Relaxed crystal structures

KZnN (P-6m2), relaxed in r2SCAN:
{"group": "P-6m2", "cell": {"a": 3.447, "c": 4.786}, "sites": [["K", "1a", 0, 0, 0], ["Zn", "1d", "1/3", "2/3", 0.5], ["N", "1f", "2/3", "1/3", 0.5]]}

NaZnN (F-43m), relaxed in PBEsol:
{"group": "F-43m", "cell": {"a": 5.266}, "sites": [["Zn", "4a", 0, 0, 0], ["N", "4c", 0.25, 0.25, 0.25], ["Na", "4b", 0.5, 0.5, 0.5]]}

NaZnN (P213), relaxed in r2SCAN:
{"group": "P2_13", "cell": {"a": 5.401}, "sites": [["Na", "4a", 0.0836, 0.0836, 0.0836], ["Zn", "4a", 0.4013, 0.4013, 0.4013], ["N", "4a", 0.8071, 0.8071, 0.8071]]}

Na2MgZnN2 (P-4m2), relaxed in r2SCAN:
{"group": "P-4m2", "cell": {"a": 3.7, "c": 5.664}, "sites": [["Zn", "1a", 0, 0, 0], ["Mg", "1b", 0.5, 0.5, 0], ["N", "2g", 0, 0.5, 0.1851], ["Na", "2g", 0, 0.5, 0.6102]]}
